Relaxed structures: SrZnOTe

Films of SrZnOTe with (11-20) faces were cut to different thicknesses. Each has the bulk's composition, and bare surfaces. Indices refer to the conventional cell of the ordered crystal (P63mc). The in-plane lattice was held at the bulk's, and all atoms relaxed.

SrZnOTe (P63mc), relaxed in HSE06:
{"group": "P6_3mc", "cell": {"a": 4.183, "c": 12.469}, "sites": [["O", "2a", 0, 0, 0.4537], ["Sr", "2b", "1/3", "2/3", 0.0002], ["Te", "2b", "1/3", "2/3", 0.7123], ["Zn", "2a", 0, 0, 0.3016]]}

SrZnOTe (P63mc), relaxed in PBEsol:
{"group": "P6_3mc", "cell": {"a": 4.146, "c": 12.253}, "sites": [["O", "2a", 0, 0, 0.4554], ["Sr", "2b", "1/3", "2/3", 0], ["Te", "2b", "1/3", "2/3", 0.7114], ["Zn", "2a", 0, 0, 0.301]]}

SrZnOTe (P63mc), relaxed in r2SCAN+D4:
{"group": "P6_3mc", "cell": {"a": 4.171, "c": 12.305}, "sites": [["O", "2a", 0, 0, 0.4543], ["Sr", "2b", "1/3", "2/3", 0.0007], ["Te", "2b", "1/3", "2/3", 0.7118], ["Zn", "2a", 0, 0, 0.3008]]}

The (11-20) surface of SrZnOTe (P63mc), 4.2 Å film, relaxed in HSE06:
16
Lattice="12.476 0 0 0 7.2442 0 0 0 15.0762" pbc="T T F"
Te 3.665 1.162 6.089
Te 9.903 6.083 6.089
Sr 12.208 1.276 6.744
Sr 5.97 5.968 6.744
O 0.716 3.306 7.072
O 6.954 3.939 7.072
Zn 2.527 3.178 7.299
Zn 8.765 4.066 7.299
Zn 8.765 0.444 7.777
Zn 2.527 6.801 7.777
O 6.954 0.316 8.005
O 0.716 6.928 8.005
Sr 5.97 2.346 8.333
Sr 12.208 4.898 8.333
Te 9.903 2.46 8.987
Te 3.665 4.784 8.987

The (11-20) surface of SrZnOTe (P63mc), 4.2 Å film, relaxed in PBEsol:
16
Lattice="12.2528 0 0 0 7.1811 0 0 0 15.0762" pbc="T T F"
Te 3.607 1.174 6.096
Te 9.734 6.007 6.096
Sr 11.988 1.28 6.718
Sr 5.862 5.901 6.718
O 0.689 3.319 7.039
O 6.816 3.862 7.039
Zn 2.49 3.174 7.305
Zn 8.616 4.007 7.305
Zn 8.616 0.416 7.771
Zn 2.49 6.765 7.771
O 6.816 0.272 8.037
O 0.689 6.91 8.037
Sr 5.862 2.311 8.358
Sr 11.988 4.871 8.358
Te 9.734 2.417 8.98
Te 3.607 4.764 8.98

The (11-20) surface of SrZnOTe (P63mc), 4.2 Å film, relaxed in r2SCAN:
16
Lattice="12.3726 0 0 0 7.2468 0 0 0 15.0762" pbc="T T F"
Te 3.628 1.183 6.095
Te 9.815 6.064 6.095
Sr 12.117 1.291 6.703
Sr 5.931 5.956 6.703
O 0.705 3.342 7.053
O 6.891 3.905 7.053
Zn 2.508 3.2 7.301
Zn 8.694 4.046 7.301
Zn 8.694 0.423 7.775
Zn 2.508 6.824 7.775
O 6.891 0.282 8.023
O 0.705 6.965 8.023
Sr 5.931 2.332 8.374
Sr 12.117 4.915 8.374
Te 9.815 2.44 8.981
Te 3.628 4.806 8.981

The (11-20) surface of SrZnOTe (P63mc), 4.2 Å film, relaxed in r2SCAN+D4:
16
Lattice="12.3127 0 0 0 7.2253 0 0 0 15.0762" pbc="T T F"
Te 3.613 1.186 6.089
Te 9.769 6.039 6.089
Sr 12.059 1.297 6.689
Sr 5.903 5.929 6.689
O 0.697 3.35 7.045
O 6.853 3.875 7.045
Zn 2.498 3.202 7.298
Zn 8.654 4.023 7.298
Zn 8.654 0.411 7.778
Zn 2.498 6.815 7.778
O 6.853 0.263 8.031
O 0.697 6.962 8.031
Sr 5.903 2.316 8.387
Sr 12.059 4.909 8.387
Te 9.769 2.426 8.987
Te 3.613 4.799 8.987

The (11-20) surface of SrZnOTe (P63mc), 6.2 Å film, relaxed in HSE06:
24
Lattice="12.476 0 0 0 7.2442 0 0 0 17.1523" pbc="T T F"
Te 3.491 0.96 6.222
Te 9.729 6.284 6.222
Sr 0.015 1.142 6.623
Sr 6.253 6.103 6.623
Zn 2.469 3.212 6.913
O 0.645 3.327 6.877
O 6.883 3.917 6.877
Zn 8.707 4.032 6.913
O 6.85 0.032 8.576
Zn 2.534 0.055 8.576
Sr 6.11 2.449 8.576
Te 9.902 2.398 8.576
Te 3.664 4.847 8.576
Sr 12.348 4.795 8.576
O 0.612 7.212 8.576
Zn 8.772 7.19 8.576
Zn 2.469 3.212 10.239
Zn 8.707 4.032 10.239
O 0.645 3.327 10.276
O 6.883 3.917 10.276
Sr 0.015 1.142 10.53
Sr 6.253 6.103 10.53
Te 3.491 0.96 10.931
Te 9.729 6.284 10.931

The (11-20) surface of SrZnOTe (P63mc), 6.2 Å film, relaxed in PBEsol:
24
Lattice="12.2528 0 0 0 7.1811 0 0 0 17.1523" pbc="T T F"
Te 3.447 0.979 6.251
Te 9.574 6.203 6.251
Sr 0.028 1.141 6.617
Sr 6.155 6.04 6.617
O 0.612 3.331 6.881
O 6.739 3.85 6.881
Zn 2.428 3.2 6.977
Zn 8.555 3.981 6.977
O 6.708 0.009 8.576
Zn 2.498 0.093 8.576
Te 9.744 2.328 8.576
Sr 5.964 2.395 8.576
Sr 12.09 4.786 8.576
Te 3.618 4.853 8.576
Zn 8.624 7.088 8.576
O 0.581 7.172 8.576
Zn 2.428 3.2 10.175
Zn 8.555 3.981 10.175
O 0.612 3.331 10.272
O 6.739 3.85 10.272
Sr 0.028 1.141 10.535
Sr 6.155 6.04 10.535
Te 3.447 0.979 10.901
Te 9.574 6.203 10.901

The (11-20) surface of SrZnOTe (P63mc), 6.2 Å film, relaxed in r2SCAN:
24
Lattice="12.3726 0 0 0 7.2468 0 0 0 17.1523" pbc="T T F"
Te 3.482 1 6.236
Te 9.668 6.247 6.236
Sr 0.013 1.158 6.606
Sr 6.199 6.089 6.606
Zn 2.447 3.228 6.947
O 0.631 3.356 6.873
O 6.817 3.891 6.873
Zn 8.633 4.019 6.947
O 6.793 0.005 8.576
Zn 2.522 0.085 8.576
Sr 6.038 2.415 8.576
Te 9.818 2.369 8.576
Sr 12.224 4.831 8.576
Te 3.632 4.878 8.576
O 0.607 7.242 8.576
Zn 8.708 7.162 8.576
Zn 2.447 3.228 10.205
Zn 8.633 4.019 10.205
O 0.631 3.356 10.279
O 6.817 3.891 10.279
Sr 0.013 1.158 10.546
Sr 6.199 6.089 10.546
Te 3.482 1 10.916
Te 9.668 6.247 10.916

The (11-20) surface of SrZnOTe (P63mc), 6.2 Å film, relaxed in r2SCAN+D4:
24
Lattice="12.3127 0 0 0 7.2253 0 0 0 17.1523" pbc="T T F"
Te 3.472 1.004 6.237
Te 9.628 6.222 6.237
Sr 0.012 1.158 6.602
Sr 6.168 6.067 6.602
Zn 2.436 3.231 6.945
O 0.622 3.358 6.869
O 6.778 3.868 6.869
Zn 8.593 3.995 6.945
O 0.601 0.005 8.576
Zn 2.513 0.095 8.576
Sr 6.002 2.399 8.576
Te 9.776 2.354 8.576
Sr 12.158 4.827 8.576
Te 3.619 4.872 8.576
Zn 8.67 7.131 8.576
O 6.757 7.22 8.576
Zn 2.436 3.231 10.207
Zn 8.593 3.995 10.207
O 0.622 3.358 10.283
O 6.778 3.868 10.283
Sr 0.012 1.158 10.55
Sr 6.168 6.067 10.55
Te 3.472 1.004 10.915
Te 9.628 6.222 10.915

The (11-20) surface of SrZnOTe (P63mc), 8.3 Å film, relaxed in HSE06:
32
Lattice="12.476 0 0 0 7.2442 0 0 0 19.2285" pbc="T T F"
Te 3.438 0.945 6.028
Te 9.676 6.3 6.028
Sr 12.381 1.127 6.626
Sr 6.143 6.117 6.626
Zn 2.49 3.099 7.038
Zn 8.728 4.145 7.038
O 0.659 3.229 7.065
O 6.897 4.016 7.065
Zn 8.758 0.02 8.325
Zn 2.52 7.224 8.325
O 6.863 0.049 8.509
O 0.625 7.196 8.509
Sr 6.26 2.444 8.659
Te 9.861 2.457 8.663
Sr 0.022 4.8 8.659
Te 3.623 4.787 8.663
Sr 0.022 1.178 10.569
Te 3.623 1.165 10.565
Sr 6.26 6.066 10.569
Te 9.861 6.079 10.565
O 0.625 3.573 10.719
O 6.863 3.671 10.719
Zn 2.52 3.602 10.904
Zn 8.758 3.642 10.904
O 6.897 0.393 12.163
Zn 8.728 0.523 12.191
Zn 2.49 6.721 12.191
O 0.659 6.851 12.163
Sr 6.143 2.495 12.603
Sr 12.381 4.749 12.603
Te 9.676 2.677 13.201
Te 3.438 4.567 13.201

The (11-20) surface of SrZnOTe (P63mc), 8.3 Å film, relaxed in PBEsol:
32
Lattice="12.2528 0 0 0 7.1811 0 0 0 19.2285" pbc="T T F"
Te 3.4 0.956 6.077
Te 9.526 6.225 6.077
Sr 12.176 1.118 6.624
Sr 6.05 6.063 6.624
Zn 2.448 3.08 7.091
O 0.624 3.229 7.056
O 6.75 3.952 7.056
Zn 8.574 4.101 7.091
Zn 2.486 0.017 8.355
Zn 8.612 7.164 8.355
O 6.72 0.019 8.53
O 0.593 7.162 8.53
Sr 6.132 2.394 8.658
Te 9.691 2.408 8.672
Sr 0.006 4.787 8.658
Te 3.565 4.773 8.672
Sr 0.006 1.196 10.571
Te 3.565 1.182 10.556
Sr 6.132 5.985 10.571
Te 9.691 5.999 10.556
O 0.593 3.572 10.699
O 6.72 3.609 10.699
Zn 2.486 3.607 10.873
Zn 8.612 3.574 10.873
Zn 8.574 0.511 12.138
Zn 2.448 6.67 12.138
O 6.75 0.361 12.173
O 0.624 6.82 12.173
Sr 6.05 2.473 12.604
Sr 12.176 4.708 12.604
Te 9.526 2.634 13.152
Te 3.4 4.547 13.152

The (11-20) surface of SrZnOTe (P63mc), 8.3 Å film, relaxed in r2SCAN:
32
Lattice="12.3726 0 0 0 7.2468 0 0 0 19.2285" pbc="T T F"
Te 3.447 0.991 6.07
Te 9.633 6.256 6.07
Sr 12.284 1.143 6.608
Sr 6.098 6.104 6.608
O 0.641 3.262 7.043
O 6.828 3.985 7.043
Zn 2.465 3.125 7.057
Zn 8.651 4.122 7.057
Zn 2.505 0.018 8.347
Zn 8.691 7.228 8.347
O 6.801 0.012 8.52
O 0.615 7.235 8.52
Sr 6.186 2.408 8.645
Sr 0 4.838 8.645
Te 9.774 2.427 8.652
Te 3.588 4.82 8.652
Sr 0 1.215 10.583
Te 3.588 1.196 10.577
Sr 6.186 6.032 10.583
Te 9.774 6.05 10.577
O 0.615 3.611 10.709
O 6.801 3.635 10.709
Zn 2.505 3.642 10.881
Zn 8.691 3.605 10.881
O 6.828 0.361 12.185
Zn 8.651 0.499 12.171
Zn 2.465 6.748 12.171
O 0.641 6.885 12.185
Sr 6.098 2.481 12.621
Sr 12.284 4.766 12.621
Te 9.633 2.632 13.159
Te 3.447 4.614 13.159

The (11-20) surface of SrZnOTe (P63mc), 8.3 Å film, relaxed in r2SCAN+D4:
32
Lattice="12.3127 0 0 0 7.2253 0 0 0 19.2285" pbc="T T F"
Te 3.443 0.998 6.081
Te 9.599 6.228 6.081
Sr 12.225 1.145 6.606
Sr 6.069 6.08 6.606
O 0.632 3.269 7.032
O 6.789 3.957 7.032
Zn 2.454 3.13 7.056
Zn 8.61 4.095 7.056
Zn 2.495 0.03 8.356
Zn 8.651 7.195 8.356
O 0.607 0.001 8.526
O 6.763 7.224 8.526
Sr 6.147 2.39 8.64
Sr 12.303 4.835 8.64
Te 9.731 2.41 8.652
Te 3.574 4.815 8.652
Te 3.574 1.203 10.576
Sr 12.303 1.223 10.588
Sr 6.147 6.003 10.588
Te 9.731 6.023 10.576
O 0.607 3.614 10.703
O 6.763 3.612 10.703
Zn 2.495 3.643 10.872
Zn 8.651 3.582 10.872
O 6.789 0.344 12.197
Zn 8.61 0.482 12.172
Zn 2.454 6.743 12.172
O 0.632 6.881 12.197
Sr 6.069 2.467 12.622
Sr 12.225 4.758 12.622
Te 9.599 2.615 13.147
Te 3.443 4.61 13.147

The (11-20) surface of SrZnOTe (P63mc), 10.4 Å film, relaxed in HSE06:
40
Lattice="12.476 0 0 0 7.2442 0 0 0 21.3047" pbc="T T F"
Te 3.451 0.959 6.105
Te 9.689 6.285 6.105
Sr 12.42 1.12 6.659
Sr 6.182 6.124 6.659
Zn 2.47 3.156 6.975
O 0.64 3.257 7.029
O 6.878 3.987 7.029
Zn 8.708 4.088 6.975
Zn 2.509 0.009 8.42
Zn 8.747 7.235 8.42
Te 9.893 2.406 8.549
Te 3.655 4.838 8.549
O 6.847 0.032 8.597
Sr 6.162 2.425 8.613
Sr 12.4 4.819 8.613
O 0.609 7.212 8.597
Sr 0.102 1.236 10.652
Te 3.565 1.161 10.652
Zn 2.511 3.635 10.652
O 6.862 3.589 10.652
Zn 8.749 3.61 10.652
O 0.624 3.655 10.652
Sr 6.34 6.008 10.652
Te 9.804 6.084 10.652
O 6.847 0.032 12.707
Sr 6.162 2.425 12.692
Sr 12.4 4.819 12.692
O 0.609 7.212 12.707
Te 9.893 2.406 12.756
Te 3.655 4.838 12.756
Zn 2.509 0.009 12.885
Zn 8.747 7.235 12.885
Zn 2.47 3.156 14.33
O 0.64 3.257 14.276
O 6.878 3.987 14.276
Zn 8.708 4.088 14.33
Sr 12.42 1.12 14.645
Sr 6.182 6.124 14.645
Te 3.451 0.959 15.2
Te 9.689 6.285 15.2

The (11-20) surface of SrZnOTe (P63mc), 10.4 Å film, relaxed in PBEsol:
40
Lattice="12.2528 0 0 0 7.1811 0 0 0 21.3047" pbc="T T F"
Te 3.415 0.97 6.162
Te 9.541 6.211 6.162
Sr 12.216 1.111 6.661
Sr 6.09 6.07 6.661
Zn 2.435 3.137 7.048
O 0.611 3.252 7.037
O 6.737 3.929 7.037
Zn 8.561 4.044 7.048
Zn 2.471 0.032 8.446
Zn 8.598 7.149 8.446
O 6.702 0.013 8.611
Sr 6.032 2.381 8.624
Te 9.73 2.357 8.58
Te 3.603 4.824 8.58
Sr 12.158 4.8 8.624
O 0.575 7.168 8.611
Sr 0.096 1.245 10.652
Te 3.503 1.163 10.652
O 6.712 3.535 10.652
O 0.585 3.647 10.652
Zn 2.467 3.62 10.652
Zn 8.594 3.561 10.652
Sr 6.223 5.936 10.652
Te 9.63 6.018 10.652
O 6.702 0.013 12.693
Sr 6.032 2.381 12.681
Te 9.73 2.357 12.724
Te 3.603 4.824 12.724
Sr 12.158 4.8 12.681
O 0.575 7.168 12.693
Zn 2.471 0.032 12.859
Zn 8.598 7.149 12.859
Zn 2.435 3.137 14.256
O 0.611 3.252 14.268
O 6.737 3.929 14.268
Zn 8.561 4.044 14.256
Sr 12.216 1.111 14.643
Sr 6.09 6.07 14.643
Te 3.415 0.97 15.143
Te 9.541 6.211 15.143

The (11-20) surface of SrZnOTe (P63mc), 10.4 Å film, relaxed in r2SCAN:
40
Lattice="12.3726 0 0 0 7.2468 0 0 0 21.3047" pbc="T T F"
Te 3.452 0.996 6.131
Te 9.639 6.251 6.131
Sr 12.322 1.13 6.634
Sr 6.136 6.117 6.634
Zn 2.453 3.17 7.005
O 0.63 3.279 7.015
O 6.816 3.968 7.015
Zn 8.639 4.076 7.005
Zn 2.494 0.03 8.425
Zn 8.681 7.217 8.425
O 6.786 0.011 8.591
Sr 6.096 2.402 8.605
Te 9.806 2.387 8.557
Sr 12.283 4.845 8.605
Te 3.62 4.86 8.557
O 0.6 7.236 8.591
Te 3.532 1.177 10.652
Sr 0.088 1.254 10.652
O 6.792 3.571 10.652
Zn 8.673 3.596 10.652
O 0.606 3.675 10.652
Zn 2.487 3.651 10.652
Sr 6.275 5.992 10.652
Te 9.718 6.069 10.652
O 6.786 0.011 12.713
Sr 6.096 2.402 12.7
Te 9.806 2.387 12.748
Sr 12.283 4.845 12.7
Te 3.62 4.86 12.748
O 0.6 7.236 12.713
Zn 2.494 0.03 12.879
Zn 8.681 7.217 12.879
Zn 2.453 3.17 14.3
O 0.63 3.279 14.29
O 6.816 3.968 14.29
Zn 8.639 4.076 14.3
Sr 12.322 1.13 14.671
Sr 6.136 6.117 14.671
Te 3.452 0.996 15.173
Te 9.639 6.251 15.173

The (11-20) surface of SrZnOTe (P63mc), 10.4 Å film, relaxed in r2SCAN+D4:
40
Lattice="12.3127 0 0 0 7.2253 0 0 0 21.3047" pbc="T T F"
Te 3.446 1 6.142
Te 9.602 6.226 6.142
Sr 12.264 1.13 6.633
Sr 6.108 6.096 6.633
Zn 2.444 3.172 7.01
O 0.622 3.28 7.011
O 6.778 3.945 7.011
Zn 8.6 4.053 7.01
Zn 2.485 0.036 8.433
Zn 8.642 7.189 8.433
O 6.749 0.004 8.594
Sr 6.06 2.388 8.607
Te 9.764 2.374 8.566
Sr 12.217 4.838 8.607
Te 3.608 4.852 8.566
O 0.592 7.221 8.594
Te 3.518 1.179 10.652
Sr 0.081 1.254 10.652
Zn 2.472 3.645 10.652
O 6.75 3.555 10.652
Zn 8.629 3.58 10.652
O 0.594 3.67 10.652
Sr 6.238 5.971 10.652
Te 9.675 6.046 10.652
O 6.749 0.004 12.711
Sr 6.06 2.388 12.698
Te 9.764 2.374 12.739
Sr 12.217 4.838 12.698
Te 3.608 4.852 12.739
O 0.592 7.221 12.711
Zn 2.485 0.036 12.872
Zn 8.642 7.189 12.872
Zn 2.444 3.172 14.295
O 0.622 3.28 14.293
O 6.778 3.945 14.293
Zn 8.6 4.053 14.295
Sr 12.264 1.13 14.672
Sr 6.108 6.096 14.672
Te 3.446 1 15.163
Te 9.602 6.226 15.163
